Relaxed crystal structures

Na4ZnAs2 (R-3m), relaxed in r2SCAN+rVV10:
{"group": "R-3m", "cell": {"a": 5.05, "c": 25.015}, "sites": [["Na", "6c", 0, 0, 0.2087], ["Na", "6c", 0, 0, 0.3955], ["Zn", "3a", 0, 0, 0], ["As", "6c", 0, 0, 0.091]]}

Cs6SbAs (R-3m), relaxed in r2SCAN+rVV10:
{"group": "R-3m", "cell": {"a": 6.304, "c": 30.819}, "sites": [["Cs", "6c", 0, 0, 0.1196], ["Cs", "6c", 0, 0, 0.2452], ["Cs", "6c", 0, 0, 0.3702], ["As", "3a", 0, 0, 0], ["Sb", "3b", 0, 0, 0.5]]}

KNa2Ag3As2 (R-3m), relaxed in r2SCAN:
{"group": "R-3m", "cell": {"a": 5.694, "c": 20.691}, "sites": [["K", "3b", 0, 0, 0.5], ["Na", "6c", 0, 0, 0.0912], ["Ag", "9e", 0.5, 0, 0], ["As", "6c", 0, 0, 0.2385]]}

Cs5CuAs2 (R-3m), relaxed in r2SCAN+rVV10:
{"group": "R-3m", "cell": {"a": 6.156, "c": 27.532}, "sites": [["Cs", "6c", 0, 0, 0.2166], ["Cs", "6c", 0, 0, 0.3599], ["Cs", "3b", 0, 0, 0.5], ["Cu", "3a", 0, 0, 0], ["As", "6c", 0, 0, 0.084]]}

Cs5NaAs2 (R-3m), relaxed in r2SCAN+rVV10:
{"group": "R-3m", "cell": {"a": 6.198, "c": 30.534}, "sites": [["Cs", "6c", 0, 0, 0.2155], ["Cs", "6c", 0, 0, 0.3744], ["Cs", "3b", 0, 0, 0.5], ["Na", "3a", 0, 0, 0], ["As", "6c", 0, 0, 0.091]]}

Cs5AgAs2 (R-3m), relaxed in r2SCAN+rVV10:
{"group": "R-3m", "cell": {"a": 6.181, "c": 28.393}, "sites": [["Cs", "6c", 0, 0, 0.2174], ["Cs", "6c", 0, 0, 0.3641], ["Cs", "3b", 0, 0, 0.5], ["Ag", "3a", 0, 0, 0], ["As", "6c", 0, 0, 0.0886]]}
